Relaxed structures: Pm-3m ErMg(111) on C2/c CaAl4O7(100)

2 cells of ErMg(111) on 1 of CaAl4O7(100), with [10-1] along [001]; the film is strained by +2.6% and −3.5% in the plane and +0.3% along its normal. The learned potential PET-MAD placed the film on the substrate, for up to three pairs of terminations. DFT then relaxed up to 6 Å on each side of the interface, with the rest of the substrate held and the rest of the film rigid, and the same atoms of each slab alone.

The interface (24 Al, 6 Ca, 12 Er, 12 Mg and 42 O atoms), relaxed in r2SCAN+rVV10:
96
Lattice="5.441 0 0 0 8.8619 0 0 0 44.8" pbc="T T F"
O 3.194 8.642 6.728
Ca 4.058 6.538 7.142
O 3.003 4.479 7.548
O 4.976 2.255 7.613
Al 4.218 0.773 7.8
O 0.117 5.064 7.779
Al 1.886 8.493 7.99
Al 4.449 3.763 8.201
Al 1.705 5.212 8.405
O 2.229 6.866 8.417
O 0.091 8.486 8.447
O 2.783 0.875 8.885
O 4.25 3.864 10.04
O 1.527 4.707 10.092
Al 0.106 8.076 10.336
Al 2.832 0.796 10.622
O 4.891 6.548 10.838
Al 5.406 4.893 10.946
Al 2.738 3.845 11.019
O 1.686 8.389 11.022
O 4.463 0.391 11.056
O 2.262 2.237 11.338
Ca 0.402 1.705 12.473
O 0.402 4.14 12.473
O 3.123 4.722 12.473
Ca 3.123 7.157 12.473
O 1.822 0.466 13.885
O 4.116 2.263 13.934
O 1.395 6.599 13.934
O 4.542 8.396 13.885
Al 3.604 3.909 13.951
Al 0.884 4.953 13.951
Al 3.436 0.766 14.479
Al 0.715 8.095 14.479
O 2.036 3.926 14.842
O 4.756 4.936 14.842
O 3.329 0.505 16.247
O 0.608 8.357 16.247
Al 1.929 3.664 16.61
Al 4.649 5.197 16.61
Al 1.76 0.522 17.139
Al 4.481 8.34 17.139
O 1.249 2.168 17.156
O 3.543 3.965 17.205
O 0.822 4.897 17.205
O 3.97 6.694 17.156
O 4.962 0.291 18.616
Ca 4.962 2.726 18.616
Ca 2.242 6.136 18.616
O 2.242 8.571 18.616
O 3.652 4.9 19.936
O 3.236 2.172 20.022
O 0.912 3.96 20.001
Al 2.81 0.513 20.077
O 0.523 6.683 20.081
Al 0.09 8.347 20.08
Al 2.55 3.677 20.553
Al 5.233 5.192 20.61
O 1.268 0.446 21.045
O 3.985 8.413 21.027
O 2.429 3.897 22.287
O 5.064 4.908 22.364
Al 1.191 0.777 22.796
Al 3.883 8.067 22.777
Al 0.858 3.941 23.145
O 0.416 2.254 23.316
O 3.173 6.599 23.295
O 2.811 0.486 23.446
Al 3.472 4.839 23.486
O 0.001 8.517 23.5
O 1.609 4.813 24.458
Er 4.295 1.636 24.744
Ca 1.428 7.062 24.723
Er 1.897 3.932 26.358
Mg 4.517 5.704 27.145
Mg 1.75 0.878 27.239
Er 4.513 2.46 28.301
Er 1.799 6.72 28.521
Mg 4.52 8.284 29.292
Mg 1.784 3.752 29.577
Er 1.787 0.786 30.55
Er 4.501 5.268 30.459
Mg 4.503 2.228 31.605
Mg 1.783 6.659 31.605
Er 1.783 3.705 32.69
Er 4.503 8.136 32.69
Mg 1.787 0.7 33.745
Mg 4.508 5.131 33.745
Er 4.509 2.137 34.912
Er 1.788 6.568 34.912
Mg 1.793 3.589 36.119
Mg 4.513 8.02 36.119
Er 1.793 0.589 36.944
Er 4.513 5.02 36.944
Mg 4.514 1.983 37.987
Mg 1.793 6.413 37.987

The strained slab of Pm-3m ErMg(111) alone (12 Er and 12 Mg atoms), relaxed in r2SCAN+rVV10:
24
Lattice="5.441 0 0 0 8.8619 0 0 0 25.6" pbc="T T F"
Er 1.786 3.961 7.04
Er 4.5 8.428 7.038
Mg 1.78 0.99 8.048
Mg 4.506 5.431 8.02
Er 4.5 2.422 9.049
Er 1.784 6.837 9.049
Mg 1.778 3.834 10.193
Mg 4.502 8.273 10.187
Er 1.779 0.824 11.267
Er 4.498 5.26 11.258
Mg 4.498 2.245 12.323
Mg 1.777 6.676 12.323
Er 1.777 3.722 13.408
Er 4.498 8.153 13.408
Mg 1.782 0.717 14.463
Mg 4.502 5.148 14.463
Er 4.503 2.153 15.63
Er 1.783 6.584 15.63
Mg 1.787 3.605 16.837
Mg 4.508 8.036 16.837
Er 1.787 0.605 17.662
Er 4.508 5.036 17.662
Mg 4.508 1.999 18.705
Mg 1.788 6.43 18.705

The interface (24 Al, 6 Ca, 12 Er, 12 Mg and 42 O atoms), relaxed in r2SCAN+rVV10:
96
Lattice="5.441 0 0 0 8.8619 0 0 0 44.8" pbc="T T F"
O 3.194 8.642 7.003
Ca 4.058 6.538 7.417
O 3.003 4.479 7.823
O 4.976 2.255 7.888
Al 4.218 0.773 8.074
O 0.117 5.064 8.054
Al 1.886 8.493 8.265
Al 4.449 3.763 8.476
Al 1.705 5.212 8.68
O 2.229 6.866 8.692
O 0.091 8.486 8.722
O 2.783 0.875 9.16
O 4.25 3.864 10.315
O 1.527 4.707 10.367
Al 0.106 8.076 10.611
Al 2.832 0.796 10.897
O 4.891 6.548 11.113
Al 5.406 4.893 11.221
O 4.463 0.391 11.33
Al 2.738 3.845 11.294
O 1.686 8.389 11.297
O 2.262 2.237 11.613
Ca 0.402 1.705 12.748
O 0.402 4.14 12.748
O 3.123 4.722 12.748
Ca 3.123 7.157 12.748
O 1.822 0.466 14.16
O 4.116 2.263 14.208
Al 3.604 3.909 14.225
Al 0.884 4.953 14.225
O 1.395 6.599 14.208
O 4.542 8.396 14.16
Al 3.436 0.766 14.754
Al 0.715 8.095 14.754
O 2.036 3.926 15.117
O 4.756 4.936 15.117
O 3.329 0.505 16.522
O 0.608 8.357 16.522
Al 1.929 3.664 16.885
Al 4.649 5.197 16.885
Al 1.76 0.522 17.414
O 1.249 2.168 17.431
O 3.97 6.694 17.431
Al 4.481 8.34 17.414
O 3.543 3.965 17.479
O 0.822 4.897 17.479
O 4.962 0.291 18.891
Ca 4.962 2.726 18.891
Ca 2.242 6.136 18.891
O 2.242 8.571 18.891
O 0.97 3.982 20.23
Al 2.737 0.554 20.348
O 3.229 2.193 20.298
O 3.678 4.902 20.272
O 0.502 6.697 20.41
Al 0.02 8.35 20.369
Al 2.564 3.684 20.874
Al 5.286 5.159 20.895
O 1.186 0.501 21.298
O 3.92 8.496 21.293
O 2.452 3.841 22.648
O 5.189 4.646 22.615
Al 3.784 8.029 23.002
Al 1.039 0.616 23.066
O 3.092 6.458 23.132
Al 0.939 3.752 23.587
Al 3.648 4.849 23.56
O 5.385 8.235 23.645
O 2.564 0.137 23.841
O 0.771 2.073 23.946
Ca 1.538 6.944 24.676
O 1.103 4.72 25.046
Mg 2.08 1.336 25.523
Mg 4.796 5.183 26.051
Er 2.103 4.231 26.9
Er 4.688 8.581 27.029
Mg 4.794 2.754 27.981
Mg 1.98 7.136 28.004
Er 2.051 1.266 28.881
Er 4.741 5.753 29.121
Mg 2.023 4.259 30.159
Mg 4.767 8.765 30.176
Er 4.749 2.866 31.235
Er 2.028 7.297 31.235
Mg 2.028 1.389 32.321
Mg 4.749 5.821 32.321
Er 2.031 4.398 33.409
Er 4.751 8.829 33.409
Mg 4.756 2.972 34.537
Mg 2.036 7.403 34.537
Er 2.038 1.537 35.682
Er 4.758 5.968 35.682
Mg 4.764 0.121 36.691
Mg 2.044 4.552 36.691
Er 4.762 3.112 37.742
Er 2.042 7.543 37.742

The strained slab of Pm-3m ErMg(111) alone (12 Er and 12 Mg atoms), relaxed in r2SCAN+rVV10:
24
Lattice="5.441 0 0 0 8.8619 0 0 0 25.6" pbc="T T F"
Mg 2.021 1.168 6.942
Mg 4.741 5.598 6.942
Er 2.02 4.197 8.097
Er 4.741 8.627 8.097
Mg 4.741 2.759 8.782
Mg 2.021 7.19 8.782
Er 2.021 1.304 10.012
Er 4.741 5.735 10.012
Mg 2.021 4.3 11.21
Mg 4.742 8.73 11.21
Er 4.742 2.876 12.193
Er 2.021 7.306 12.193
Mg 2.021 1.399 13.279
Mg 4.742 5.83 13.279
Er 2.024 4.407 14.367
Er 4.744 8.838 14.367
Mg 4.749 2.981 15.495
Mg 2.029 7.412 15.495
Er 2.031 1.546 16.64
Er 4.751 5.977 16.64
Mg 4.757 0.13 17.649
Mg 2.036 4.561 17.649
Er 4.755 3.121 18.7
Er 2.034 7.552 18.7
